Relaxed structures from a DFT study of these cases:
- the reaction Al(acac)2* + F* + Hacac(g) → Al(acac)3* + HF(g) at a top Al atom (originally bonded to 2 O and 2 F) on amorphous Al2O3 with 7.2 F per nm²
- the reaction Al(acac)3* → Al vacancy + Al(acac)3(g) at a top Al atom (originally bonded to 2 O and 2 F) on amorphous Al2O3 with 7.2 F per nm²
- the reaction Al* + 3 F* → Al vacancy + AlF3(g) at a top Al atom (originally bonded to 2 O and 2 F) on amorphous Al2O3 with 7.2 F per nm²
- the reaction Al* + 3 F* + 3 Hacac(g) → Al vacancy + Al(acac)3(g) + 3 HF(g) at a top Al atom (originally bonded to 2 O and 2 F) on amorphous Al2O3 with 7.2 F per nm²
- the reaction Al(acac)2* + F* + Sn(acac)2(g) → Al(acac)3* + SnF(acac)(g) at a top Al atom (originally bonded to 2 O and 2 F) on amorphous Al2O3 with 7.2 F per nm²
- the reaction Al* + 3 F* + 3 Sn(acac)2(g) → Al vacancy + Al(acac)3(g) + 3 SnF(acac)(g) at a top Al atom (originally bonded to 2 O and 2 F) on amorphous Al2O3 with 7.2 F per nm²
- a top Al atom (originally bonded to 2 O and 2 F) carrying 2 acac (the surface has 2 F fewer) on amorphous Al2O3 with 7.2 F per nm²
- a top Al atom (originally bonded to 2 O and 2 F) carrying 3 acac (the surface has 3 F fewer) on amorphous Al2O3 with 7.2 F per nm²

They can include metastable forms and reference structures, such as a clean host or a free molecule. Learned potentials proposed many of the starting structures, and made any amorphous part.

A slab (Al36C15F5H27O59), relaxed in r2SCAN+rVV10 with the first 52 atoms held:
142
Lattice="10.3634 0 0 -0.0736 10.699 0 0 0 30" pbc="T T F"
H 0.559 4.656 6
H 9.607 0.713 6.199
H 5.632 10.403 6.731
O 0.467 5.129 6.829
O 9.748 10.666 6.761
H 9.216 6.821 7.071
O 5.081 10.394 7.52
H 5.85 3.325 7.611
H 1.074 0.032 7.696
O 8.667 6.339 7.703
O 9.895 2.857 7.856
O 7.309 9.059 7.923
O 7.394 1.112 8.008
O 5.21 2.731 8.013
O 2.407 3.369 8.13
Al 9.449 4.684 8.081
Al 1.776 5.05 8.104
O 2.843 6.349 8.106
Al 8.641 10.293 8.097
O 1.708 0.529 8.281
Al 1.059 2.227 8.485
Al 5.694 1.061 8.626
O 7.882 4.029 8.639
O 9.609 8.793 8.656
Al 8.473 2.212 8.85
Al 5.698 9.097 8.78
Al 8.071 7.672 8.858
O 3.776 9.044 9.201
Al 3.864 3.176 9.336
O 0.419 4.942 9.326
O 9.387 0.712 9.424
Al 3.141 7.388 9.432
O 4.031 1.361 9.509
O 6.329 7.542 9.528
Al 2.936 10.63 9.5
O 5.972 10.427 9.972
Al 6.879 4.149 10.114
O 0.801 2.328 10.245
O 5.134 4.168 10.174
Al 10.305 8.272 10.16
O 1.593 7.613 10.329
O 9.011 7.104 10.36
O 7.605 2.534 10.503
O 2.728 4.054 10.619
Al 0.226 0.58 10.739
O 4.096 6.629 10.674
Al 0.954 4.024 10.781
O 1.936 10.629 10.955
O 7.274 5.504 11.122
Al 5.875 6.843 11.183
O 9.971 9.604 11.252
Al 4.009 4.947 11.604
Al 8.892 5.866 11.655
Al 5.878 10.115 11.659
O 10.037 4.457 11.915
Al 8.048 1.832 12.092
Al 2.016 7.39 12.052
O 6.295 8.425 12.141
O 9.781 1.315 12.222
O 2.403 5.79 12.441
O 4.383 10.663 12.506
O 6.946 0.546 12.582
O 5.293 5.844 12.565
O 0.356 7.552 12.749
Al 2.585 10.499 12.69
Al 10.002 9.215 12.95
O 2.289 1.61 13.15
O 2.819 8.6 13.111
O 3.743 3.944 13.176
O 8.006 3.148 13.265
O 8.756 5.918 13.455
Al 0.587 1.336 13.58
O 0.869 10.293 13.622
Al 9.609 4.066 13.776
Al 6.948 8.586 13.886
O 8.676 8.752 13.89
Al 5.475 0.437 13.982
Al 2.481 4.948 14.014
Al 3.634 2.419 14.057
O 5.438 2.194 14.171
Al 5.241 5.877 14.271
Al 10.235 6.721 14.277
O 0.729 5.14 14.356
O 10.266 2.491 14.669
Al 6.886 3.068 14.668
O 6.541 7.057 14.704
O 6.012 9.747 14.718
O 3.566 6.263 14.818
Al 2.92 7.927 14.762
F 3.777 0.722 14.899
Al 7.762 5.777 15.004
O 6.267 4.68 15.06
F 1.199 7.627 15.191
F 2.752 3.454 15.259
O 8.752 4.357 15.399
F 9.133 6.824 15.719
O 7.652 2.085 15.903
F 3.397 8.832 16.053
Al 9.332 2.868 16.227
H 1.266 0.834 16.45
H 1.106 9.753 16.399
H 6.083 8.249 16.847
C 0.837 10.638 16.965
O 0.421 3.668 17.106
H 2.349 5.231 17.117
C 9.812 0.028 17.225
H 9.46 8.636 17.19
C 8.965 9.586 17.328
O 9.337 1.231 17.402
H 3.17 1.456 17.475
C 7.567 9.573 17.516
Al 7.393 1.674 17.646
H 7.484 7.421 17.609
C 6.826 8.287 17.648
O 6.851 10.613 17.593
O 5.662 2.28 17.727
H 3.248 3.163 17.78
C 0.382 4.736 17.785
H 1.427 6.603 17.783
O 8.3 3.376 17.868
C 1.643 5.538 17.884
H 1.365 10.596 17.924
C 3.388 2.192 18.253
C 9.602 5.195 18.48
C 4.811 2.004 18.637
C 8.433 4.461 18.55
H 6.278 8.299 18.594
H 6.396 5.002 18.723
H 2.098 5.394 18.869
H 9.67 6.127 19.023
H 2.694 2.064 19.082
C 7.264 4.878 19.376
O 7.502 1.515 19.531
C 5.17 1.541 19.911
H 7.454 5.804 19.914
H 7.014 4.082 20.08
C 6.498 1.346 20.3
H 4.386 1.352 20.63
C 6.82 0.927 21.702
H 7.268 10.667 21.675
H 7.511 1.648 22.143
H 5.934 0.84 22.327

A slab (Al36C15F5H27O59), relaxed in r2SCAN+rVV10 with the first 52 atoms held:
142
Lattice="10.3634 0 0 -0.0736 10.699 0 0 0 30" pbc="T T F"
H 0.559 4.656 6
H 9.607 0.713 6.199
H 5.632 10.403 6.731
O 0.467 5.129 6.829
O 9.748 10.666 6.761
H 9.216 6.821 7.071
O 5.081 10.394 7.52
H 5.85 3.325 7.611
H 1.074 0.032 7.696
O 8.667 6.339 7.703
O 9.895 2.857 7.856
O 7.309 9.059 7.923
O 7.394 1.112 8.008
O 5.21 2.731 8.013
O 2.407 3.369 8.13
Al 9.449 4.684 8.081
Al 1.776 5.05 8.104
O 2.843 6.349 8.106
Al 8.641 10.293 8.097
O 1.708 0.529 8.281
Al 1.059 2.227 8.485
Al 5.694 1.061 8.626
O 7.882 4.029 8.639
O 9.609 8.793 8.656
Al 8.473 2.212 8.85
Al 5.698 9.097 8.78
Al 8.071 7.672 8.858
O 3.776 9.044 9.201
Al 3.864 3.176 9.336
O 0.419 4.942 9.326
O 9.387 0.712 9.424
Al 3.141 7.388 9.432
O 4.031 1.361 9.509
O 6.329 7.542 9.528
Al 2.936 10.63 9.5
O 5.972 10.427 9.972
Al 6.879 4.149 10.114
O 0.801 2.328 10.245
O 5.134 4.168 10.174
Al 10.305 8.272 10.16
O 1.593 7.613 10.329
O 9.011 7.104 10.36
O 7.605 2.534 10.503
O 2.728 4.054 10.619
Al 0.226 0.58 10.739
O 4.096 6.629 10.674
Al 0.954 4.024 10.781
O 1.936 10.629 10.955
O 7.274 5.504 11.122
Al 5.875 6.843 11.183
O 9.971 9.604 11.252
Al 4.009 4.947 11.604
Al 6.005 10.024 11.607
Al 8.883 5.883 11.674
O 10.004 4.457 11.921
Al 8.056 1.813 12.062
Al 1.931 7.343 12.058
O 9.791 1.318 12.2
O 6.419 8.377 12.212
O 4.461 10.44 12.336
O 2.283 5.71 12.378
O 7.006 0.481 12.532
O 5.277 5.862 12.547
O 0.247 7.497 12.68
Al 2.681 10.444 12.794
Al 10.017 9.197 12.944
O 2.714 8.531 13.146
O 7.879 3.128 13.212
O 2.387 1.599 13.3
O 3.795 4.165 13.445
Al 0.628 1.351 13.532
O 8.563 5.864 13.479
O 0.846 10.304 13.62
Al 5.397 0.308 13.83
Al 9.496 4.13 13.79
O 5.244 2.04 13.941
Al 2.23 5.068 14.035
Al 6.998 8.447 13.976
O 8.787 8.524 14.005
Al 4.979 5.723 14.23
Al 3.551 2.605 14.273
Al 9.921 6.889 14.307
O 0.486 5.327 14.378
O 10.18 2.517 14.524
Al 6.653 2.968 14.507
F 3.678 10.58 14.552
O 3.352 6.315 14.832
O 6.358 6.979 14.752
Al 2.704 7.964 14.844
O 6.425 9.95 14.765
F 2.144 3.586 15.038
O 6.061 4.556 15.028
Al 7.551 5.626 15.038
F 0.953 7.779 15.186
O 8.525 4.151 15.425
O 7.345 1.819 15.669
F 8.86 6.662 15.818
Al 9.011 2.446 15.881
O 9.193 0.375 16.104
O 3.96 2.299 16.051
H 1.199 1.258 16.208
Al 7.175 0.11 16.312
F 3.191 8.686 16.256
H 1.794 10.327 16.49
C 1.12 0.356 16.812
C 10.042 10.469 16.789
O 5.455 0.234 16.892
O 7.474 9.182 17.099
C 3.676 2.443 17.279
H 3.497 4.564 17.274
H 1.973 3.709 17.371
O 9.739 2.719 17.473
C 9.786 9.336 17.545
C 3.004 3.703 17.73
C 8.519 8.771 17.695
H 1.369 0.625 17.84
C 4.73 0.304 17.924
H 10.063 5.226 17.993
H 0.256 8.89 18.071
O 7.659 0.895 18.209
C 3.949 1.432 18.207
H 7.782 6.829 18.165
H 4.057 9.048 18.321
C 9.333 3.319 18.543
C 8.314 7.645 18.656
H 3.022 3.798 18.815
C 4.64 9.817 18.838
C 10.054 4.583 18.878
H 5.649 9.423 18.955
H 0.731 4.355 19.116
H 9.251 7.283 19.067
H 3.502 1.513 19.19
C 7.66 1.599 19.238
C 8.361 2.828 19.388
H 7.677 8.001 19.471
H 9.603 5.101 19.721
H 4.185 10.032 19.804
H 5.821 1.372 20.286
H 8.184 3.381 20.3
C 6.875 1.125 20.438
H 6.949 0.041 20.518
H 7.211 1.592 21.362

A slab (Al36C15F5H27O59), relaxed in r2SCAN+rVV10 with the first 52 atoms held:
142
Lattice="10.3634 0 0 -0.0736 10.699 0 0 0 30" pbc="T T F"
H 0.559 4.656 6
H 9.607 0.713 6.199
H 5.632 10.403 6.731
O 0.467 5.129 6.829
O 9.748 10.666 6.761
H 9.216 6.821 7.071
O 5.081 10.394 7.52
H 5.85 3.325 7.611
H 1.074 0.032 7.696
O 8.667 6.339 7.703
O 9.895 2.857 7.856
O 7.309 9.059 7.923
O 7.394 1.112 8.008
O 5.21 2.731 8.013
O 2.407 3.369 8.13
Al 9.449 4.684 8.081
Al 1.776 5.05 8.104
O 2.843 6.349 8.106
Al 8.641 10.293 8.097
O 1.708 0.529 8.281
Al 1.059 2.227 8.485
Al 5.694 1.061 8.626
O 7.882 4.029 8.639
O 9.609 8.793 8.656
Al 8.473 2.212 8.85
Al 5.698 9.097 8.78
Al 8.071 7.672 8.858
O 3.776 9.044 9.201
Al 3.864 3.176 9.336
O 0.419 4.942 9.326
O 9.387 0.712 9.424
Al 3.141 7.388 9.432
O 4.031 1.361 9.509
O 6.329 7.542 9.528
Al 2.936 10.63 9.5
O 5.972 10.427 9.972
Al 6.879 4.149 10.114
O 0.801 2.328 10.245
O 5.134 4.168 10.174
Al 10.305 8.272 10.16
O 1.593 7.613 10.329
O 9.011 7.104 10.36
O 7.605 2.534 10.503
O 2.728 4.054 10.619
Al 0.226 0.58 10.739
O 4.096 6.629 10.674
Al 0.954 4.024 10.781
O 1.936 10.629 10.955
O 7.274 5.504 11.122
Al 5.875 6.843 11.183
O 9.971 9.604 11.252
Al 4.009 4.947 11.604
Al 8.881 5.869 11.705
Al 5.907 10.109 11.655
O 10.045 4.474 11.907
Al 1.976 7.373 12.032
Al 8.094 1.855 12.073
O 9.808 1.297 12.215
O 6.322 8.463 12.24
O 2.387 5.8 12.449
O 6.986 0.552 12.547
O 5.29 5.859 12.569
O 4.454 10.61 12.609
O 0.325 7.537 12.743
Al 2.61 10.464 12.692
O 2.819 8.586 13.026
Al 10.026 9.211 12.956
O 3.68 3.937 13.123
O 2.368 1.537 13.228
O 8.012 3.199 13.178
O 8.751 5.891 13.514
Al 0.624 1.322 13.578
O 0.9 10.275 13.613
Al 9.563 4.081 13.793
Al 5.63 0.601 13.909
O 5.502 2.343 13.969
Al 3.695 2.454 14.045
Al 2.482 4.941 14.017
Al 7.025 8.634 13.978
O 8.735 8.836 13.988
Al 5.294 5.948 14.275
Al 10.234 6.654 14.267
O 0.73 5.086 14.375
O 10.208 2.472 14.583
Al 6.947 3.179 14.611
Al 2.908 7.889 14.662
O 3.586 6.261 14.794
O 6.54 7.144 14.766
O 6.444 10.128 14.903
F 4.048 0.858 15.012
O 6.207 4.713 15.102
F 1.236 7.607 15.137
F 2.816 3.461 15.265
O 8.616 4.185 15.418
Al 7.707 5.794 15.468
O 7.538 1.837 15.654
F 3.534 8.951 15.749
F 9.277 6.736 15.753
Al 9.19 2.596 16.166
Al 7.443 0.179 16.37
H 9.575 8.652 16.505
O 9.327 0.512 16.557
H 4.739 10.49 17.039
C -0.052 10.575 17.011
O 0.481 2.763 17.074
O 7.039 9.16 17.148
O 7.343 6.187 17.216
C 1.209 0.521 17.271
C 10.143 9.134 17.294
C 1.372 1.923 17.366
H 5.233 4.501 17.416
H 0.735 8.635 17.432
H 3.507 1.977 17.451
H 1.974 10.603 17.561
C 5.925 8.816 17.678
O 8.515 3.189 17.819
H 2.703 3.52 17.84
C 2.653 2.44 17.948
C 6.242 6.301 17.85
C 4.866 9.861 17.922
O 7.213 0.855 18.107
C 5.6 7.515 18.1
H 3.909 9.393 18.132
H 9.549 9.023 18.208
C 5.587 5.03 18.306
H 4.647 7.431 18.604
H 6.327 4.378 18.771
H 5.152 10.503 18.753
H 2.705 2.167 19.007
H 4.751 5.204 18.982
C 8.752 3.078 19.05
C 7.751 0.837 19.265
H -0.012 4.433 19.297
H 8.769 5.156 19.455
H 7.638 9.415 19.585
C 9.357 4.275 19.722
C 8.473 1.913 19.782
C 7.464 10.333 20.147
H 6.426 10.3 20.489
H 8.789 1.865 20.815
H 9.425 4.174 20.804
H 8.111 10.36 21.021

A slab (Al36C15F5H27O59), relaxed in r2SCAN+rVV10 with the first 52 atoms held:
142
Lattice="10.3634 0 0 -0.0736 10.699 0 0 0 30" pbc="T T F"
H 0.559 4.656 6
H 9.607 0.713 6.199
H 5.632 10.403 6.731
O 0.467 5.129 6.829
O 9.748 10.666 6.761
H 9.216 6.821 7.071
O 5.081 10.394 7.52
H 5.85 3.325 7.611
H 1.074 0.032 7.696
O 8.667 6.339 7.703
O 9.895 2.857 7.856
O 7.309 9.059 7.923
O 7.394 1.112 8.008
O 5.21 2.731 8.013
O 2.407 3.369 8.13
Al 9.449 4.684 8.081
Al 1.776 5.05 8.104
O 2.843 6.349 8.106
Al 8.641 10.293 8.097
O 1.708 0.529 8.281
Al 1.059 2.227 8.485
Al 5.694 1.061 8.626
O 7.882 4.029 8.639
O 9.609 8.793 8.656
Al 8.473 2.212 8.85
Al 5.698 9.097 8.78
Al 8.071 7.672 8.858
O 3.776 9.044 9.201
Al 3.864 3.176 9.336
O 0.419 4.942 9.326
O 9.387 0.712 9.424
Al 3.141 7.388 9.432
O 4.031 1.361 9.509
O 6.329 7.542 9.528
Al 2.936 10.63 9.5
O 5.972 10.427 9.972
Al 6.879 4.149 10.114
O 0.801 2.328 10.245
O 5.134 4.168 10.174
Al 10.305 8.272 10.16
O 1.593 7.613 10.329
O 9.011 7.104 10.36
O 7.605 2.534 10.503
O 2.728 4.054 10.619
Al 0.226 0.58 10.739
O 4.096 6.629 10.674
Al 0.954 4.024 10.781
O 1.936 10.629 10.955
O 7.274 5.504 11.122
Al 5.875 6.843 11.183
O 9.971 9.604 11.252
Al 4.009 4.947 11.604
Al 5.919 10.05 11.627
Al 8.887 5.91 11.68
O 9.985 4.478 11.89
Al 1.911 7.282 12.026
Al 8.124 1.849 12.07
O 9.809 1.256 12.282
O 6.366 8.434 12.258
O 2.253 5.663 12.354
O 6.992 0.538 12.526
O 5.287 5.869 12.568
O 0.222 7.444 12.646
O 4.475 10.578 12.563
Al 2.631 10.325 12.828
Al 10 9.151 12.908
O 2.79 8.439 12.965
O 7.867 3.135 13.218
O 3.737 4.039 13.207
O 2.412 1.419 13.497
O 8.624 5.858 13.507
O 0.881 10.171 13.528
Al 9.541 4.165 13.721
Al 5.699 0.493 13.8
Al 0.595 1.198 13.795
Al 2.336 5.066 14.021
O 8.771 8.535 13.965
Al 7.007 8.557 14.042
Al 3.584 2.579 14.064
Al 5.126 5.895 14.271
Al 10.037 6.867 14.313
O 5.266 2.074 14.372
O 10.331 2.726 14.385
O 0.594 5.304 14.409
Al 6.906 3.043 14.735
O 3.452 6.359 14.721
F 3.209 9.913 14.722
O 6.454 7.053 14.803
Al 2.863 8.136 14.784
O 6.312 10.014 14.882
O 6.104 4.628 15.058
Al 7.639 5.669 15.075
F 1.084 7.819 15.106
F 2.638 3.568 15.246
O 8.496 4.099 15.409
O 0.009 0.725 15.681
O 7.684 1.671 15.66
F 8.983 6.66 15.819
Al 9.32 2.453 15.869
H 2.684 0.639 16.17
O 3.473 8.293 16.474
O 8.316 9.642 16.485
Al 6.951 0.138 16.574
C 0.671 0.161 16.663
H 4.191 3.616 16.878
C 1.988 0.765 17.001
O 5.493 1.307 17.068
H 1.824 1.833 17.157
H 2.659 5.798 17.253
C 9.184 9.247 17.307
F 9.91 2.753 17.411
O 5.793 9.489 17.433
C 0.113 9.803 17.401
H 1.434 7.015 17.515
C 3.439 7.739 17.621
H 2.44 0.311 17.882
C 5.567 2.313 17.854
C 4.396 3.245 17.881
C 2.411 6.673 17.861
H 7.828 7.78 18.077
O 7.834 0.637 18.191
H 3.505 2.709 18.209
H 9.545 7.334 18.214
H 0.763 9.409 18.171
C 8.829 8.154 18.275
H 4.57 4.091 18.543
C 5.322 9.107 18.535
C 4.29 8.143 18.647
C 6.641 2.582 18.71
C 7.696 1.689 18.891
H 2.355 6.374 18.906
H 6.593 3.465 19.331
H 8.881 8.555 19.291
H 9.689 1.727 19.592
H 4.094 7.745 19.633
C 5.855 9.688 19.82
H 6.943 9.68 19.824
H 5.624 0.038 19.872
C 8.688 1.881 19.992
H 8.616 2.868 20.443
H 5.466 9.167 20.692
H 8.507 1.123 20.761

A slab (Al36C15F5H27O59), relaxed in r2SCAN+rVV10 with the first 52 atoms held:
142
Lattice="10.3634 0 0 -0.0736 10.699 0 0 0 30" pbc="T T F"
H 0.559 4.656 6
H 9.607 0.713 6.199
H 5.632 10.403 6.731
O 0.467 5.129 6.829
O 9.748 10.666 6.761
H 9.216 6.821 7.071
O 5.081 10.394 7.52
H 5.85 3.325 7.611
H 1.074 0.032 7.696
O 8.667 6.339 7.703
O 9.895 2.857 7.856
O 7.309 9.059 7.923
O 7.394 1.112 8.008
O 5.21 2.731 8.013
O 2.407 3.369 8.13
Al 9.449 4.684 8.081
Al 1.776 5.05 8.104
O 2.843 6.349 8.106
Al 8.641 10.293 8.097
O 1.708 0.529 8.281
Al 1.059 2.227 8.485
Al 5.694 1.061 8.626
O 7.882 4.029 8.639
O 9.609 8.793 8.656
Al 8.473 2.212 8.85
Al 5.698 9.097 8.78
Al 8.071 7.672 8.858
O 3.776 9.044 9.201
Al 3.864 3.176 9.336
O 0.419 4.942 9.326
O 9.387 0.712 9.424
Al 3.141 7.388 9.432
O 4.031 1.361 9.509
O 6.329 7.542 9.528
Al 2.936 10.63 9.5
O 5.972 10.427 9.972
Al 6.879 4.149 10.114
O 0.801 2.328 10.245
O 5.134 4.168 10.174
Al 10.305 8.272 10.16
O 1.593 7.613 10.329
O 9.011 7.104 10.36
O 7.605 2.534 10.503
O 2.728 4.054 10.619
Al 0.226 0.58 10.739
O 4.096 6.629 10.674
Al 0.954 4.024 10.781
O 1.936 10.629 10.955
O 7.274 5.504 11.122
Al 5.875 6.843 11.183
O 9.971 9.604 11.252
Al 4.009 4.947 11.604
Al 8.889 5.873 11.662
Al 5.886 10.108 11.658
O 10.039 4.467 11.915
Al 8.048 1.837 12.094
Al 2.009 7.387 12.053
O 6.308 8.42 12.144
O 9.776 1.311 12.213
O 2.403 5.789 12.443
O 4.389 10.664 12.493
O 6.946 0.548 12.586
O 5.294 5.844 12.567
Al 2.593 10.499 12.684
O 0.35 7.552 12.75
Al 10.001 9.217 12.95
O 2.302 1.613 13.132
O 2.818 8.601 13.105
O 3.746 3.95 13.187
O 8.003 3.151 13.268
O 8.753 5.912 13.469
Al 0.599 1.346 13.553
O 0.872 10.301 13.613
Al 9.612 4.087 13.77
Al 6.951 8.578 13.901
O 8.684 8.74 13.901
Al 5.481 0.438 13.966
Al 2.478 4.955 14.023
Al 3.638 2.419 14.056
O 5.445 2.19 14.2
Al 5.243 5.864 14.274
Al 10.22 6.743 14.294
O 0.728 5.165 14.369
O 10.293 2.527 14.609
Al 6.907 3.057 14.689
O 6.541 7.048 14.719
O 5.982 9.733 14.703
O 3.568 6.268 14.82
Al 2.915 7.929 14.753
F 3.772 0.713 14.883
Al 7.766 5.768 15.033
O 6.271 4.669 15.073
F 1.193 7.652 15.19
F 2.765 3.438 15.271
O 8.753 4.337 15.416
F 9.124 6.818 15.743
O 7.686 2.039 15.894
F 3.386 8.836 16.046
H 0.801 10.145 16.095
Al 9.373 2.829 16.174
H 1.707 0.893 16.627
H 5.87 8.101 16.661
C 1.119 10.695 16.986
O 9.497 1.126 17.149
O 0.485 3.558 17.069
H 1.597 6.259 17.277
H 2.58 4.809 17.494
H 1.82 10.078 17.54
O 7.059 10.387 17.452
Al 7.574 1.452 17.601
H 3.249 2.491 17.628
C 5.891 8.372 17.72
C 10.354 0.374 17.761
C 0.487 4.562 17.843
C 5.948 9.857 17.785
O 8.395 3.214 17.897
C 1.743 5.371 17.902
O 5.9 2.033 18.039
C 4.874 1.285 18.249
H 5.005 7.967 18.206
H 6.803 7.954 18.153
C 4.825 10.597 18.187
H 3.913 10.055 18.385
C 3.608 2.022 18.55
C 9.748 4.95 18.636
C 8.581 4.208 18.692
H 2.824 1.371 18.934
H 1.958 5.719 18.914
H 6.562 4.697 19.095
C 10.052 10.641 19.059
H 3.811 2.824 19.262
H 9.851 5.815 19.275
O 8.074 1.084 19.415
H 0.427 10 19.518
C 7.481 4.5 19.654
C 9.026 0.361 19.834
H 7.289 3.605 20.252
H 7.715 5.342 20.302
C 8.867 10.644 21.272
H 7.994 9.998 21.396
H 9.756 10.119 21.613
H 8.772 0.827 21.892
